Relaxed structures: Co(0001) on CaO(001) (rock salt structure)

The metal film is strained to fit the substrate, and the learned potential PET-MAD placed it. DFT then relaxed the substrate's upper half and the film's two nearest planes, with the rest of the film rigid.

The interface (28 Ca, 60 Co and 28 O atoms), relaxed in r2SCAN+rVV10:
116
Lattice="3.3798 6.7596 0 -10.1394 3.3798 0 0 0 26.6881" pbc="T T F"
O 0 -0.001 5.522
Ca -5.07 1.689 5.5
Ca -1.69 1.689 5.5
O -6.76 3.379 5.522
O -3.38 3.379 5.522
O 0 3.379 5.522
Ca -8.45 5.069 5.5
Ca -5.07 5.069 5.5
Ca -1.69 5.069 5.5
Ca 1.69 5.069 5.5
O -6.76 6.759 5.522
O -3.38 6.759 5.522
O 0 6.759 5.522
Ca -5.07 8.449 5.5
Ca 0 0 7.859
O -5.07 1.69 7.859
O -1.69 1.69 7.859
Ca -6.76 3.38 7.859
Ca -3.38 3.38 7.859
Ca 0 3.38 7.859
O -8.449 5.07 7.859
O -5.07 5.07 7.859
O -1.69 5.07 7.859
O 1.69 5.07 7.859
Ca -6.76 6.76 7.859
Ca -3.38 6.76 7.859
Ca 0 6.76 7.859
O -5.07 8.45 7.859
Ca -1.684 1.7 10.243
Ca -1.685 5.064 10.239
Ca 1.688 5.088 10.218
Ca -5.061 8.468 10.223
O -10.111 3.412 10.257
O -6.73 3.396 10.3
O -3.417 3.381 10.299
O 0.028 3.37 10.267
Ca -8.439 5.082 10.252
Ca -5.069 5.073 10.263
O -6.754 6.748 10.261
O -3.376 6.762 10.264
O -0.014 6.78 10.252
Ca -1.677 8.444 10.252
O -1.679 1.704 12.533
O -1.696 5.061 12.521
O 1.703 5.11 12.492
O -5.047 8.485 12.494
Ca -0.024 0.014 12.643
Ca -3.378 6.745 12.614
Ca 0.046 6.73 12.636
Ca -6.749 6.905 12.603
Ca -6.765 3.324 12.675
Ca -3.313 3.37 12.703
Ca -0.012 3.426 12.664
O -8.368 5.101 12.815
O -5.104 5.122 12.775
O -1.69 8.385 12.817
Co -8.059 5.152 14.782
Co -5.313 5.326 14.789
Co -1.762 8.136 14.896
Co -2.63 1.405 15.399
Co -2.844 5.702 15.42
Co 2.053 6.019 15.43
Co -4.244 7.72 15.397
Co -0.234 1.58 15.466
Co -6.505 3.327 15.534
Co -4.035 3.454 15.532
Co -1.539 3.674 15.491
Co 0.978 3.837 15.497
Co -0.45 5.925 15.483
Co -6.662 7.31 15.498
Co -5.603 9.644 15.463
Co -4.016 1.944 17.309
Co 0.964 2.398 17.333
Co -7.87 3.79 17.342
Co -6.737 5.927 17.285
Co -4.276 6.232 17.263
Co -1.758 6.539 17.324
Co 0.746 6.719 17.346
Co -3.079 8.515 17.318
Co -0.195 0.152 17.362
Co -1.524 2.213 17.378
Co -5.33 4.034 17.395
Co -2.848 4.264 17.39
Co -0.369 4.473 17.387
Co 2.116 4.662 17.386
Co -5.574 8.257 17.398
Co -2.673 1.392 19.39
Co -0.194 1.618 19.39
Co -6.503 3.195 19.39
Co -4.025 3.42 19.39
Co -1.546 3.646 19.39
Co 0.932 3.871 19.39
Co -7.855 5.223 19.39
Co -5.377 5.448 19.39
Co -2.898 5.674 19.39
Co -0.42 5.899 19.39
Co 2.059 6.124 19.39
Co -6.729 7.476 19.39
Co -4.25 7.701 19.39
Co -1.772 7.927 19.39
Co -5.602 9.729 19.39
Co -0.119 0.191 21.393
Co -3.95 1.993 21.393
Co -1.471 2.219 21.393
Co 1.007 2.444 21.393
Co -7.78 3.796 21.393
Co -5.302 4.021 21.393
Co -2.823 4.247 21.393
Co -0.345 4.472 21.393
Co 2.134 4.697 21.393
Co -6.654 6.049 21.393
Co -4.175 6.274 21.393
Co -1.696 6.5 21.393
Co 0.782 6.725 21.393
Co -5.527 8.302 21.393
Co -3.048 8.528 21.393

The substrate's slab alone (28 Ca and 28 O atoms), relaxed in r2SCAN+rVV10:
56
Lattice="3.3798 6.7596 0 -10.1394 3.3798 0 0 0 26.6881" pbc="T T F"
O 0 -0.001 5.522
Ca -5.07 1.689 5.5
Ca -1.69 1.689 5.5
O -6.76 3.379 5.522
O -3.38 3.379 5.522
O 0 3.379 5.522
Ca -8.45 5.069 5.5
Ca -5.07 5.069 5.5
Ca -1.69 5.069 5.5
Ca 1.69 5.069 5.5
O -6.76 6.759 5.522
O -3.38 6.759 5.522
O 0 6.759 5.522
Ca -5.07 8.449 5.5
Ca 0 0 7.859
O -5.07 1.69 7.859
O -1.69 1.69 7.859
Ca -6.76 3.38 7.859
Ca -3.38 3.38 7.859
Ca 0 3.38 7.859
O -8.449 5.07 7.859
O -5.07 5.07 7.859
O -1.69 5.07 7.859
O 1.69 5.07 7.859
Ca -6.76 6.76 7.859
Ca -3.38 6.76 7.859
Ca 0 6.76 7.859
O -5.07 8.45 7.859
O 0 0 10.268
Ca -5.07 1.69 10.257
Ca -1.69 1.69 10.257
O -6.76 3.38 10.268
O -3.38 3.38 10.268
O 0 3.38 10.268
Ca -8.449 5.07 10.257
Ca -5.07 5.07 10.257
Ca -1.69 5.07 10.257
Ca 1.69 5.07 10.257
O -6.76 6.759 10.268
O -3.38 6.759 10.268
O 0 6.759 10.268
Ca -5.07 8.449 10.257
Ca 0 0 12.62
O -5.07 1.69 12.596
O -1.69 1.69 12.596
Ca -6.76 3.38 12.62
Ca -3.38 3.38 12.62
Ca 0 3.38 12.62
O -8.449 5.069 12.596
O -5.07 5.069 12.596
O -1.69 5.069 12.596
O 1.69 5.07 12.596
Ca -6.76 6.759 12.62
Ca -3.38 6.759 12.62
Ca 0 6.759 12.62
O -5.07 8.449 12.596

The strained film alone (60 Co atoms), relaxed in r2SCAN+rVV10:
60
Lattice="3.3798 6.7596 0 -10.1394 3.3798 0 0 0 26.6881" pbc="T T F"
Co -2.439 1.213 14.928
Co 0.039 1.438 14.928
Co -6.269 3.015 14.928
Co -3.791 3.241 14.928
Co -1.312 3.466 14.928
Co 1.166 3.691 14.928
Co -7.621 5.043 14.928
Co -5.143 5.269 14.928
Co -2.664 5.494 14.928
Co -0.186 5.719 14.928
Co 2.293 5.944 14.928
Co -6.495 7.296 14.928
Co -4.016 7.522 14.928
Co -1.538 7.747 14.928
Co -5.368 9.55 14.928
Co -3.75 1.807 16.846
Co -1.271 2.032 16.846
Co -10.058 3.384 16.846
Co -7.58 3.609 16.846
Co -5.101 3.835 16.846
Co -2.623 4.06 16.846
Co -0.144 4.285 16.846
Co -8.932 5.637 16.846
Co -6.453 5.863 16.846
Co -3.975 6.088 16.846
Co -1.496 6.313 16.846
Co 0.982 6.539 16.846
Co -7.805 7.891 16.846
Co -5.327 8.116 16.846
Co -2.848 8.341 16.846
Co -2.441 1.212 18.883
Co 0.037 1.438 18.883
Co -6.272 3.015 18.883
Co -3.793 3.24 18.883
Co -1.315 3.466 18.883
Co 1.164 3.691 18.883
Co -7.624 5.043 18.883
Co -5.145 5.268 18.883
Co -2.667 5.493 18.883
Co -0.188 5.719 18.883
Co 2.29 5.944 18.883
Co -6.497 7.296 18.883
Co -4.019 7.521 18.883
Co -1.54 7.747 18.883
Co -5.37 9.549 18.883
Co -3.718 1.813 20.887
Co -1.24 2.039 20.887
Co -10.027 3.39 20.887
Co -7.549 3.616 20.887
Co -5.07 3.841 20.887
Co -2.591 4.066 20.887
Co -0.113 4.292 20.887
Co -8.9 5.644 20.887
Co -6.422 5.869 20.887
Co -3.943 6.094 20.887
Co -1.465 6.32 20.887
Co 1.014 6.545 20.887
Co -7.774 7.897 20.887
Co -5.295 8.122 20.887
Co -2.817 8.348 20.887
